Relaxed structures from a DFT study of the aqueous oxidation of the Si-Ge bond of SiH2(OH)-Ge(SiH3)3 (a cluster model of SiGe) by HO2⁻; 3 further explicit waters, multistep oxidation

They can include metastable forms and fragments. Learned potentials proposed many of the starting structures.

The reactants' complex (1 Ge, 19 H, 6 O and 4 Si atoms, charge -1, singlet), relaxed in B3LYP-D4 in a continuum of water:
30
pbc="F F F"
O -1.439 0.389 -0.49
Si -0.322 0.586 -1.636
Ge 1.838 -0.147 -0.873
Si 2.141 0.544 1.395
Si 2.069 -2.524 -0.947
Si 3.607 0.794 -2.175
O -4.531 -0.343 0.008
O -3.984 0.797 -0.694
O -1.417 -1.625 1.231
O -1.732 2.086 1.541
O -3.337 -0.023 2.44
H -1.53 1.482 0.767
H -0.159 2.018 -2.042
H -0.631 -0.165 -2.893
H 3.53 0.297 1.867
H 1.214 -0.2 2.29
H 1.854 1.996 1.546
H 1.062 -3.186 -0.076
H 3.42 -2.95 -0.492
H 1.877 -3.022 -2.336
H 4.936 0.321 -1.701
H 3.471 0.415 -3.608
H 3.59 2.279 -2.09
H -2.98 0.619 -0.681
H -0.556 -1.614 1.675
H -1.365 -0.892 0.547
H -0.901 2.159 2.034
H -4.203 -0.206 0.94
H -2.853 0.818 2.271
H -2.668 -0.701 2.183

The products' complex (1 Ge, 19 H, 6 O and 4 Si atoms, charge -1, singlet), relaxed in B3LYP-D4 in a continuum of water:
30
pbc="F F F"
O -1.883 0.209 0.9
Si -1.76 -0.252 -0.629
Ge 1.335 0.049 -1.241
Si 2.329 0.288 0.933
Si 0.845 2.178 -2.246
Si 2.557 -1.412 -2.696
O -0.26 -0.855 -1.02
O -4.2 0.161 2.208
O -0.763 -1.334 2.734
O -1.245 2.695 1.576
O 0.196 -3.039 0.721
H -1.172 -0.715 2.053
H -2.701 -1.359 -0.967
H -2.011 0.89 -1.562
H 3.565 1.103 0.792
H 1.394 0.98 1.854
H 2.687 -1.037 1.497
H 0.061 2.003 -3.494
H 0.094 3.05 -1.307
H 2.142 2.828 -2.571
H 3.91 -0.854 -2.948
H 2.687 -2.75 -2.064
H 1.836 -1.552 -3.987
H -4.082 -0.509 2.897
H -0.072 -2.531 1.52
H -0.082 -0.809 3.177
H -0.686 3.032 0.861
H -1.469 1.757 1.3
H 0.083 -2.379 0.004
H -3.334 0.164 1.707

An intermediate (1 Ge, 19 H, 6 O and 4 Si atoms, charge -1, singlet), relaxed in B3LYP-D4 in a continuum of water:
30
pbc="F F F"
O 0.29 1.214 -0.076
Si -0.558 -0.048 -0.819
Ge 1.347 -1.796 -0.137
Si 0.91 -3.986 -1.018
Si 3.637 -1.482 -0.794
Si 1.614 -2.291 2.199
O -1.979 0.976 -1.164
O -1.734 2.039 -2.127
O -0.591 3.793 -0.394
O -2.624 4.211 1.435
O -3.726 1.83 0.709
H 1.18 0.997 0.237
H -0.248 -0.34 -2.24
H -1.482 -0.908 -0.033
H -0.426 -4.494 -0.587
H 0.891 -3.986 -2.511
H 1.899 -5.031 -0.616
H 3.77 -1.319 -2.272
H 4.21 -0.243 -0.188
H 4.564 -2.591 -0.416
H 0.308 -2.629 2.84
H 2.15 -1.117 2.951
H 2.531 -3.429 2.508
H -1.389 2.777 -1.553
H -1.263 3.986 0.303
H -0.155 2.96 -0.107
H -2.352 4.139 2.362
H -3.08 3.354 1.231
H -4.588 1.909 0.273
H -3.106 1.504 0.004
